Relaxed structures from a DFT study of these cases:
- W on Ga's site with added F near the interface of amorphous Al2O3 on amorphous InGaZnO4
- W on Ga's site near the interface of amorphous Al2O3 on amorphous InGaZnO4

They can include metastable forms and reference structures, such as a clean host or a free molecule. Learned potentials proposed many of the starting structures, and made any amorphous part.

A periodic cell (Al52FGa19In20O158WZn20, charge +2), relaxed in r2SCAN:
271
Lattice="11 0 0 0 11 0 0 0 25.6374" pbc="T T T"
Ga 8.285 3.676 0.321
O 7.585 9.422 0.272
O 0.297 9.887 0.256
Zn 6.918 0.211 0.505
In 2.571 3.874 0.483
Zn 3.542 0.496 0.627
O 5.706 7.154 0.668
Ga 5.711 5.26 1.024
In 9.452 9.011 1.02
O 8.998 5.25 1.083
In 10.955 6.091 1.102
In 3.559 7.405 1.065
O 1.39 7.671 1.139
O 5.923 3.116 1.189
O 3.865 5.286 1.33
O 3.142 2.145 1.638
O 3.354 9.775 1.552
O 9.029 2.58 1.654
Zn 10.938 2.881 1.672
O 0.432 0.958 1.763
Zn 1.488 9.581 1.824
O 0.915 4.466 2.192
O 5.91 0.154 2.279
O 9.75 7.48 2.533
Ga 5.817 1.987 2.573
O 8.979 10.403 2.572
O 6.449 5.468 2.785
Zn 8.525 5.732 2.946
O 4.298 7.602 3.048
Ga 10.489 0.269 3.145
Ga 2.901 1.981 3.431
In 4.293 9.769 3.403
Zn 8.762 2.793 3.536
O 0.545 9.713 3.58
Zn 5 4.605 3.848
O 4.664 2.617 3.894
O 1.186 6.73 3.865
In 7.391 10.658 3.888
O 7.115 1.817 3.959
Ga 1.4 4.85 3.953
Ga 10.836 7.953 3.96
In 6.089 7.178 4.13
O 3.049 0.331 4.181
O 1.66 2.951 4.323
O 9.308 4.458 4.259
O 10.088 1.454 4.492
O 3.261 5.092 4.548
Zn 3.043 7.038 4.478
O 5.993 9.27 4.483
O 7.988 6.884 4.905
Zn 1.829 10.073 5.013
O 3.236 8.782 5.189
O 6.245 4.298 5.404
Ga 5.889 2.495 5.529
Zn 0.218 2.882 5.67
O 10.613 8.194 5.782
O 8.216 10.214 5.773
O 0.896 4.861 5.874
In 8.253 4.917 5.979
O 5.121 6.771 6.005
In 9.161 0.991 6.37
In 2.844 4.028 6.378
In 8.554 8.22 6.524
O 7.157 1.684 6.579
O 4.3 2.372 6.594
Zn 0.103 6.405 6.59
In 4.661 8.604 6.757
F 10.674 10.614 6.8
O 1.964 10.294 6.944
Zn 2.974 0.974 6.957
O 9.751 2.926 7.023
O 1.581 2.468 7.166
O 4.747 10.644 7.199
O 9.304 6.295 7.316
Zn 5.615 5.482 7.39
O 1.408 7.608 7.663
O 6.841 8.695 7.724
In 6.762 10.886 7.74
W 0.694 9.259 7.824
O 7.312 4.53 7.864
O 4.001 4.527 8.03
O 8.61 0.528 8.459
O 9.969 8.824 8.469
In 7.962 2.659 8.613
Ga 4.453 2.773 8.605
In 0.237 3.091 8.756
O 3.929 8.614 8.843
O 6.01 1.88 8.909
Zn 8.528 5.576 9.018
O 3.358 1.038 9.06
Ga 4.251 10.413 9.06
O 5.731 6.306 9.248
O 1.319 9.672 9.437
O 0.057 1.187 9.562
O 9.429 3.905 9.646
Zn 2.292 7.645 9.577
In 6.359 8.204 9.78
O 5.939 10.336 9.862
O 1.622 4.004 10.004
Zn 1.753 0.56 10.082
O 8.261 7.094 10.246
Ga 9.926 7.937 10.189
O 4.422 3.486 10.409
Ga 4.637 5.338 10.352
O 0.458 6.996 10.387
In 9.469 0.29 10.489
Zn 6.117 1.3 10.74
O 7.994 1.763 10.727
O 3.183 6.485 10.764
Ga 2.764 3.129 11.232
O 9.705 9.399 11.311
In 1.133 5.429 11.647
O 2.213 1.454 11.688
In 9.194 3.1 11.728
O 3.344 9.375 11.804
O 5.404 5.937 12.018
Ga 4.209 7.531 12.015
O 5.87 8.496 12.026
Zn 7.454 6.368 12.057
O 5.154 1.214 12.332
O 0.018 3.678 12.303
O 10.101 1.03 12.535
O 8.119 4.669 12.477
Zn 4.906 10.33 12.52
O 2.762 4.342 12.58
Ga 0.908 1.279 12.968
Ga 9.782 8.98 13.145
O 8.282 7.814 13.243
Ga 2.245 9.118 13.304
O 0.51 8.296 13.426
Zn 4.334 4.9 13.459
O 3.211 7.366 13.51
Ga 5.933 2.042 13.742
O 0.448 5.675 13.654
O 7.792 2.21 13.774
Ga 6.686 8.485 13.849
O 1.505 10.773 13.848
O 5.864 3.853 14.013
Al 0.057 4.024 14.121
Al 7.728 4.098 14.102
O 6.222 10.232 14.108
O 0.845 2.431 14.35
O 9.492 10.004 14.626
Al 0.592 7.024 14.691
In 9.303 1.117 14.797
O 9.408 3.81 14.864
O 7.44 5.624 15.06
O 3.103 9.272 15.074
O 5.697 7.636 15.243
O 4.106 5.723 15.342
Al 3.616 7.541 15.33
O 5.316 1.482 15.421
Al 1.93 10.483 15.593
O 1.952 6.798 15.741
O 10.179 7.301 15.681
Al 6.172 10.961 15.724
O 3.052 3.415 15.794
Al 5.801 5.734 15.85
O 0.667 4.28 16.01
Al 1.388 2.526 16.077
Al 2.441 5.069 16.071
Al 8.611 6.541 16.083
O 7.822 0.336 16.242
Al 9.803 9.044 16.152
O 2.248 1.017 16.295
O 8.131 8.304 16.333
O 0.483 9.705 16.341
Al 4.571 2.796 16.426
O 10.504 1.89 16.504
Al 9.772 3.585 16.685
O 5.718 4.14 16.784
O 5.506 9.773 16.822
Al 6.483 8.247 16.96
O 8.909 5.17 17.203
O 8.044 2.837 17.25
O 3.932 7.685 17.294
O 6.641 6.421 17.382
Al 7.252 4.354 17.635
O 2.73 10.2 17.718
Al 7.876 1.181 17.793
O 2.499 5.22 17.843
O 4.271 1.978 17.943
Al 4.169 9.325 17.868
O 1.523 2.6 18.044
Al 0.996 9.614 18.046
Al 2.626 1.076 18.14
Al 2.704 6.887 18.332
O 10.31 3.538 18.492
O 10.141 9.118 18.456
O 6.457 0.556 18.649
Al 10.864 1.804 18.629
O 1.354 7.981 18.553
Al 1.145 4.317 18.653
O 6.726 8.518 18.733
O 0.842 0.216 18.817
O 9.297 0.84 18.769
O 0.116 5.77 18.88
Al 9.449 5.075 19.199
Al 7.194 6.808 19.168
Al 10.686 7.462 19.25
O 7.456 4.772 19.341
O 8.935 6.866 19.323
Al 5.099 1.543 19.477
O 4.538 9.359 19.649
Al 9.464 10.307 19.625
Al 6.365 9.993 19.796
O 3.316 0.916 19.894
O 3.438 6.748 19.941
O 1.867 4.245 20.349
O 0.431 1.921 20.432
O 5.939 6.405 20.371
O 5.989 2.82 20.453
O 7.985 10.178 20.502
Al 0.96 0.202 20.695
Al 4.829 7.777 20.743
Al 6.154 4.637 20.792
O 2.065 9.763 20.848
O 5.556 0.373 20.887
O 9.768 4.726 20.922
Al 3.74 10.497 20.931
O 0.101 7.494 20.985
Al 2.944 5.478 21.059
O 10.441 10.341 21.054
Al 1.285 2.991 21.471
O 6.181 8.795 21.479
O 4.373 4.582 21.646
Al 6.604 1.67 21.805
Al 0.046 5.792 21.784
Al 1.665 8.17 21.758
O 3.601 8.206 22.023
Al 7.595 9.61 22.125
O 8.282 2.331 22.233
O 1.803 6.269 22.153
O 7.203 4.842 22.302
Al 8.897 4.183 22.376
O 0.978 0.476 22.514
O 2.682 2.46 22.506
O 0.387 3.933 22.631
O 3.845 10.916 22.748
Al 10.611 10.226 22.847
Al 4.142 3.364 22.913
O 6.995 0.092 23.008
O 9.06 9.063 22.988
O 5.617 2.398 23.119
O 9.791 5.92 23.084
Al 2.451 0.848 23.287
O 0.777 8.858 23.271
Al 4.151 7.878 23.64
Al 6.594 5.728 23.71
O 5.039 6.412 23.657
Al 9.279 7.443 23.74
Al 5.341 10.794 23.69
Al 8.722 1.701 23.843
O 10.006 0.505 24.197
O 9.308 3.513 24.224
O 7.595 7.131 24.213
Al 0.094 3.905 24.33
O 5.366 9.104 24.256
O 4.069 3.442 24.692
O 2.834 8.005 24.776
O 2.129 0.532 24.951
Al 5.718 2.613 25.003
Al 1.062 8.373 24.993
O 7.513 1.907 25.149
O 6.686 4.555 25.098
O 5.189 0.776 25.19
O 1.031 5.109 25.194
O 10.289 7.63 25.203
Al 6.555 8.185 25.203
O 0.565 2.566 25.39
Al 0.434 0.727 25.509

A periodic cell (Al52FGa19In20O158WZn20, charge +4), relaxed in r2SCAN:
271
Lattice="11 0 0 0 11 0 0 0 25.6374" pbc="T T T"
Ga 8.302 3.747 0.285
O 7.577 9.432 0.275
O 0.289 9.9 0.252
In 2.58 3.899 0.481
Zn 6.941 0.225 0.563
Zn 3.542 0.506 0.643
O 5.686 7.144 0.658
Ga 5.69 5.243 1.067
O 8.971 5.32 1.105
In 10.949 6.116 1.133
In 3.539 7.426 1.071
In 9.44 9.044 1.056
O 5.861 3.165 1.172
O 1.38 7.691 1.158
O 3.841 5.32 1.334
O 3.351 9.764 1.545
O 3.122 2.166 1.64
O 9.096 2.684 1.594
Zn 0.008 2.886 1.659
O 0.43 0.963 1.768
Zn 1.478 9.617 1.826
O 0.911 4.491 2.221
O 5.867 0.184 2.307
Ga 5.797 2.032 2.547
O 8.897 10.54 2.474
O 9.745 7.526 2.587
O 6.425 5.473 2.838
Zn 8.528 5.787 2.99
Ga 10.428 0.291 3.138
O 4.332 7.62 3.052
Ga 2.883 1.995 3.432
In 4.341 9.803 3.377
Zn 8.806 2.854 3.477
O 0.494 9.736 3.559
O 7.162 1.936 3.813
O 4.651 2.62 3.906
O 1.167 6.75 3.932
Zn 5.025 4.619 3.954
Ga 1.358 4.858 3.988
Ga 10.826 7.998 4.023
In 7.373 10.766 3.956
O 3.06 0.331 4.137
In 6.123 7.232 4.145
O 9.35 4.492 4.251
O 1.677 2.96 4.383
O 10.074 1.489 4.492
Zn 3.059 7.035 4.457
O 6.005 9.314 4.539
O 3.245 5.106 4.569
O 8 6.844 4.923
Zn 1.839 10.071 4.92
O 3.246 8.773 5.146
Ga 5.798 2.392 5.502
O 6.237 4.19 5.517
O 8.637 10.042 5.454
Zn 0.135 2.841 5.674
O 0.835 4.824 5.9
O 10.714 8.249 5.88
In 8.288 4.844 5.999
O 5.137 6.765 6.003
O 6.905 1.087 6.153
In 9.061 0.885 6.331
In 2.778 3.984 6.367
In 8.556 8.22 6.516
O 4.208 2.324 6.601
Zn 0.118 6.398 6.629
In 4.641 8.597 6.757
O 1.895 10.238 6.826
O 9.528 2.887 6.946
Zn 2.891 0.917 7.008
F 10.674 10.823 7.133
O 1.475 2.448 7.198
O 9.295 6.293 7.305
O 4.563 10.593 7.308
Zn 5.609 5.422 7.358
O 1.429 7.561 7.698
O 6.826 8.774 7.705
W 0.663 9.217 7.759
O 7.317 4.515 7.899
In 6.567 10.937 7.876
O 3.964 4.513 8.012
O 8.484 0.555 8.431
O 9.951 8.794 8.469
Ga 4.404 2.757 8.56
In 8.034 2.693 8.667
O 6.03 1.928 8.784
In 0.244 3.129 8.794
O 3.943 8.521 8.903
Zn 8.511 5.612 9.013
O 3.301 1.042 9.107
O 5.737 6.274 9.226
Ga 4.091 10.338 9.173
O 1.321 9.718 9.346
Zn 2.268 7.561 9.545
O 10.943 1.292 9.692
O 9.473 3.959 9.662
In 6.311 8.202 9.743
O 5.819 10.365 9.932
O 1.662 3.997 10.032
Zn 1.641 0.582 10.068
O 8.238 7.118 10.241
Ga 9.921 7.939 10.182
Ga 4.635 5.31 10.32
O 4.456 3.439 10.388
O 0.451 6.995 10.402
In 9.372 0.273 10.478
Zn 6.027 1.449 10.685
O 7.946 1.804 10.724
O 3.173 6.44 10.773
Ga 2.798 3.085 11.236
O 9.702 9.41 11.303
In 1.174 5.434 11.647
O 2.18 1.435 11.683
In 9.2 3.079 11.754
O 3.366 9.383 11.768
O 5.401 5.909 11.998
Zn 7.46 6.382 12.031
Ga 4.204 7.527 11.988
O 5.882 8.458 12.007
O 5.149 1.242 12.314
O 0.004 3.722 12.32
Zn 4.972 10.337 12.431
O 8.122 4.68 12.467
O 10.066 1.062 12.565
O 2.8 4.304 12.585
Ga 0.89 1.277 12.973
Ga 9.79 8.971 13.132
O 8.29 7.807 13.241
Ga 2.266 9.148 13.28
O 0.529 8.31 13.403
Zn 4.353 4.917 13.45
O 3.224 7.387 13.498
Ga 5.939 2.055 13.724
O 0.54 5.681 13.662
O 7.798 2.241 13.774
Ga 6.694 8.488 13.839
O 1.492 10.778 13.849
O 5.875 3.872 14
Al 0.069 4.057 14.139
Al 7.736 4.121 14.104
O 6.236 10.241 14.077
O 0.867 2.464 14.336
O 9.491 9.999 14.608
Al 0.63 7.053 14.676
In 9.288 1.106 14.781
O 9.416 3.869 14.861
O 7.439 5.636 15.067
O 3.111 9.29 15.06
O 5.708 7.652 15.244
O 4.113 5.738 15.328
Al 3.633 7.564 15.322
O 5.322 1.496 15.4
O 10.2 7.307 15.65
Al 1.929 10.489 15.59
Al 6.172 10.969 15.696
O 3.058 3.431 15.797
O 1.97 6.826 15.751
Al 5.802 5.757 15.858
O 0.673 4.296 16.019
Al 1.401 2.543 16.072
Al 2.449 5.088 16.063
Al 8.638 6.544 16.056
Al 9.811 9.046 16.12
O 7.82 0.351 16.228
O 2.246 1.026 16.29
O 8.153 8.297 16.34
O 0.481 9.713 16.343
Al 4.579 2.805 16.416
O 10.502 1.912 16.46
Al 9.774 3.606 16.676
O 5.723 4.152 16.773
O 5.523 9.789 16.816
Al 6.5 8.261 16.959
O 8.056 2.863 17.244
O 8.925 5.2 17.214
O 3.947 7.706 17.286
O 6.631 6.43 17.398
Al 7.255 4.38 17.628
O 2.731 10.207 17.713
Al 7.884 1.2 17.778
O 2.492 5.24 17.84
O 4.278 1.983 17.93
Al 4.181 9.347 17.861
O 1.523 2.603 18.043
Al 0.996 9.626 18.048
Al 2.634 1.083 18.134
Al 2.718 6.909 18.314
O 10.319 3.553 18.488
O 10.149 9.126 18.477
O 6.472 0.579 18.649
O 1.352 7.984 18.554
Al 10.876 1.817 18.655
Al 1.164 4.314 18.651
O 6.748 8.537 18.735
O 0.849 0.227 18.827
O 9.31 0.854 18.756
O 0.123 5.768 18.948
Al 9.433 5.067 19.219
Al 7.193 6.823 19.169
Al 10.682 7.483 19.235
O 7.464 4.784 19.343
O 8.946 6.871 19.352
Al 5.105 1.565 19.468
O 4.549 9.377 19.645
Al 9.469 10.325 19.629
Al 6.377 10.015 19.793
O 3.318 0.939 19.888
O 3.457 6.763 19.923
O 1.888 4.245 20.341
O 0.432 1.933 20.448
O 5.945 6.423 20.377
O 5.979 2.842 20.457
O 7.993 10.204 20.512
Al 0.974 0.208 20.703
Al 4.836 7.8 20.739
Al 6.153 4.652 20.796
O 5.559 0.392 20.879
O 9.75 4.714 20.945
O 2.091 9.777 20.853
Al 3.764 10.535 20.929
Al 2.959 5.489 21.029
O 0.112 7.491 20.984
O 10.46 10.329 21.053
Al 1.308 2.998 21.479
O 6.184 8.814 21.477
O 4.372 4.608 21.658
Al 6.595 1.68 21.811
Al 0.034 5.759 21.818
Al 1.69 8.213 21.78
O 3.606 8.189 22.032
O 1.789 6.303 22.096
Al 7.596 9.629 22.135
O 8.268 2.34 22.242
O 7.185 4.857 22.31
Al 8.855 4.171 22.392
O 0.987 0.48 22.517
O 2.694 2.457 22.505
O 0.442 3.99 22.631
O 3.86 10.921 22.751
Al 4.144 3.375 22.919
Al 10.607 10.242 22.859
O 6.993 0.108 23.017
O 9.062 9.077 22.987
O 5.615 2.409 23.125
O 9.779 5.949 23.084
Al 2.462 0.848 23.298
O 0.77 8.863 23.27
Al 6.591 5.744 23.727
O 5.022 6.414 23.676
Al 4.146 7.896 23.659
Al 5.345 10.807 23.719
Al 9.268 7.466 23.762
Al 8.702 1.695 23.855
O 10.004 0.518 24.19
O 9.319 3.533 24.201
O 7.58 7.153 24.211
Al 0.108 3.914 24.329
O 5.359 9.109 24.267
O 4.068 3.465 24.688
O 2.81 8.002 24.77
O 2.136 0.522 24.957
Al 5.713 2.622 25.009
Al 1.044 8.386 25.009
O 6.702 4.583 25.108
O 5.196 0.79 25.212
O 7.513 1.932 25.173
O 1.012 5.125 25.214
O 10.274 7.649 25.225
Al 6.552 8.2 25.219
O 0.59 2.568 25.366
Al 0.439 0.732 25.511

A periodic cell (Al52FGa19In20O158WZn20), relaxed in r2SCAN:
271
Lattice="11 0 0 0 11 0 0 0 25.6374" pbc="T T T"
O 7.59 9.443 0.219
O 0.307 9.902 0.23
Ga 8.308 3.771 0.298
In 2.575 3.904 0.474
Zn 6.971 0.238 0.572
O 5.717 7.146 0.643
Zn 3.556 0.511 0.651
In 9.443 9.051 1.038
O 5.854 3.165 1.146
Ga 5.696 5.254 1.057
O 8.965 5.352 1.085
In 10.95 6.124 1.148
In 3.565 7.443 1.054
O 1.391 7.689 1.131
O 3.844 5.333 1.278
O 3.348 9.769 1.529
O 3.117 2.173 1.628
O 9.088 2.661 1.562
Zn 10.992 2.888 1.659
O 0.427 0.963 1.753
Zn 1.477 9.601 1.829
O 0.932 4.482 2.192
O 5.855 0.194 2.276
O 8.878 10.566 2.419
Ga 5.792 2.042 2.534
O 9.739 7.548 2.564
O 6.413 5.451 2.824
Zn 8.518 5.803 2.986
O 4.312 7.626 3.029
Ga 10.413 0.287 3.121
Ga 2.867 1.999 3.423
In 4.321 9.792 3.385
Zn 8.811 2.867 3.456
O 0.478 9.732 3.543
O 7.166 1.95 3.781
O 4.637 2.614 3.888
O 1.127 6.742 3.883
In 7.362 10.773 3.94
Zn 5.023 4.621 3.982
Ga 1.336 4.854 3.981
Ga 10.797 8 4.031
O 3.028 0.325 4.105
In 6.102 7.228 4.137
O 9.384 4.501 4.22
O 1.646 2.955 4.362
Zn 3.018 7.045 4.422
O 10.069 1.485 4.471
O 6.007 9.312 4.508
O 3.227 5.106 4.556
O 8.002 6.832 4.88
Zn 1.824 10.062 4.922
O 3.236 8.774 5.16
O 8.682 10.022 5.385
Ga 5.783 2.37 5.493
O 6.247 4.157 5.505
Zn 0.11 2.847 5.672
O 0.828 4.832 5.894
O 10.719 8.248 5.889
In 8.291 4.822 5.98
O 5.153 6.759 6.008
O 6.85 0.994 6.079
In 9.03 0.869 6.301
In 2.772 3.996 6.364
In 8.527 8.215 6.487
O 4.189 2.325 6.584
Zn 0.111 6.396 6.65
In 4.597 8.575 6.784
O 1.84 10.259 6.821
O 9.46 2.89 6.884
Zn 2.869 0.921 7.022
O 1.45 2.45 7.186
F 10.621 10.825 7.197
O 9.281 6.298 7.287
O 4.51 10.59 7.336
Zn 5.611 5.436 7.378
O 1.424 7.562 7.723
O 6.809 8.794 7.696
W 0.646 9.215 7.776
O 7.31 4.528 7.902
In 6.519 10.948 7.883
O 3.956 4.517 8.018
O 8.447 0.565 8.41
O 9.947 8.774 8.502
Ga 4.386 2.764 8.558
In 8.041 2.709 8.654
O 6.023 1.942 8.754
In 0.272 3.152 8.81
O 3.906 8.521 8.916
Zn 8.514 5.627 8.997
O 3.272 1.085 9.112
O 5.747 6.293 9.24
Ga 4.043 10.342 9.203
O 1.305 9.742 9.354
O 9.492 3.979 9.648
Zn 2.28 7.54 9.57
O 10.892 1.34 9.764
In 6.36 8.219 9.751
O 1.715 3.975 10.05
O 5.761 10.4 9.98
Zn 1.602 0.611 10.062
Ga 9.954 7.918 10.214
O 8.271 7.098 10.276
In 9.312 0.23 10.443
O 4.505 3.432 10.409
Ga 4.686 5.311 10.354
O 0.494 6.981 10.447
Zn 6.009 1.521 10.686
O 7.94 1.822 10.726
O 3.204 6.419 10.8
Ga 2.842 3.057 11.26
O 9.758 9.399 11.337
O 2.193 1.409 11.695
In 9.255 3.079 11.708
In 1.217 5.395 11.669
O 3.364 9.359 11.781
O 5.443 5.926 12.024
Zn 7.499 6.342 12.04
Ga 4.227 7.52 12.002
O 5.885 8.488 12.045
O 5.141 1.255 12.333
O 0.058 3.672 12.324
Zn 5.015 10.343 12.345
O 8.153 4.635 12.486
O 10.06 1.054 12.626
O 2.824 4.265 12.615
Ga 0.891 1.282 12.976
Ga 9.808 8.957 13.157
O 8.305 7.791 13.268
Ga 2.283 9.131 13.293
O 0.548 8.291 13.447
Zn 4.376 4.906 13.453
O 3.247 7.369 13.517
O 0.539 5.651 13.686
Ga 5.932 2.041 13.756
O 7.78 2.203 13.833
Ga 6.697 8.484 13.832
O 1.504 10.767 13.854
O 5.883 3.856 14.047
Al 0.091 4.012 14.133
Al 7.754 4.074 14.108
O 6.266 10.24 14.091
O 0.893 2.433 14.37
O 9.514 9.972 14.646
Al 0.64 7.02 14.698
In 9.315 1.091 14.784
O 9.442 3.811 14.874
O 7.468 5.6 15.076
O 3.114 9.268 15.087
Al 3.645 7.54 15.332
O 5.726 7.626 15.25
O 5.326 1.467 15.438
O 4.127 5.718 15.353
Al 1.932 10.477 15.585
O 10.217 7.281 15.684
Al 6.199 10.949 15.706
O 3.074 3.405 15.821
Al 5.824 5.713 15.847
O 1.985 6.798 15.769
O 0.69 4.271 16.049
Al 1.412 2.516 16.093
Al 2.468 5.062 16.08
Al 8.649 6.522 16.073
O 7.843 0.321 16.249
Al 9.831 9.022 16.157
O 2.26 0.999 16.313
Al 4.592 2.782 16.441
O 8.168 8.272 16.361
O 0.504 9.694 16.36
O 10.525 1.879 16.518
Al 9.795 3.575 16.688
O 5.732 4.127 16.802
O 5.535 9.764 16.814
Al 6.506 8.23 16.953
O 8.931 5.163 17.212
O 8.063 2.831 17.256
O 3.96 7.685 17.299
O 6.648 6.403 17.392
Al 7.272 4.351 17.637
O 2.755 10.192 17.749
Al 7.892 1.173 17.792
O 2.526 5.216 17.854
Al 4.199 9.325 17.867
O 4.285 1.966 17.957
O 1.544 2.592 18.057
Al 1.022 9.609 18.063
Al 2.642 1.064 18.155
Al 2.727 6.887 18.327
O 10.326 3.532 18.5
O 10.163 9.113 18.476
Al 10.879 1.798 18.626
Al 1.158 4.315 18.643
O 1.371 7.971 18.556
O 6.475 0.547 18.651
O 6.744 8.512 18.729
O 0.857 0.215 18.824
O 9.312 0.834 18.774
O 0.125 5.766 18.873
Al 9.464 5.067 19.205
Al 7.208 6.802 19.165
O 7.476 4.761 19.346
O 8.949 6.858 19.332
Al 10.7 7.456 19.253
Al 5.116 1.529 19.485
O 4.559 9.353 19.648
Al 9.48 10.305 19.635
Al 6.382 9.982 19.8
O 3.328 0.908 19.909
O 3.457 6.75 19.939
O 1.873 4.252 20.343
O 0.442 1.924 20.437
O 5.95 6.396 20.36
O 6.007 2.808 20.452
O 8 10.176 20.507
Al 0.975 0.207 20.704
Al 4.846 7.771 20.744
Al 6.163 4.628 20.787
O 2.069 9.761 20.84
O 5.569 0.362 20.884
O 9.785 4.718 20.929
Al 3.752 10.48 20.944
O 0.115 7.488 20.984
Al 2.955 5.479 21.051
O 10.454 10.352 21.062
Al 1.297 3 21.469
O 6.205 8.782 21.467
O 4.381 4.57 21.618
Al 6.616 1.657 21.816
Al 0.064 5.791 21.798
Al 1.671 8.177 21.762
O 3.615 8.236 22.009
O 1.827 6.281 22.149
Al 7.602 9.611 22.133
O 8.287 2.334 22.241
O 7.205 4.849 22.294
Al 8.893 4.195 22.379
O 0.999 0.476 22.517
O 2.695 2.458 22.487
O 0.431 3.967 22.633
O 3.861 10.923 22.752
Al 4.15 3.366 22.9
Al 10.619 10.239 22.859
O 6.988 0.088 23.001
O 9.072 9.074 22.984
O 5.623 2.403 23.108
O 9.793 5.94 23.075
Al 2.469 0.858 23.294
O 0.779 8.861 23.265
O 5.031 6.412 23.592
Al 4.15 7.881 23.63
Al 6.589 5.743 23.702
Al 5.348 10.797 23.719
Al 9.283 7.457 23.751
Al 8.733 1.727 23.864
O 10.016 0.526 24.185
O 9.323 3.543 24.201
O 7.587 7.151 24.179
O 5.362 9.097 24.248
Al 0.11 3.927 24.33
O 4.065 3.455 24.666
O 2.826 8.004 24.751
O 2.15 0.542 24.953
Al 5.721 2.621 24.995
Al 1.056 8.38 24.998
O 7.511 1.928 25.147
O 6.702 4.581 25.082
O 5.198 0.789 25.196
O 1.008 5.139 25.207
O 10.283 7.652 25.208
Al 6.563 8.195 25.2
O 0.594 2.575 25.356
Al 0.452 0.737 25.513
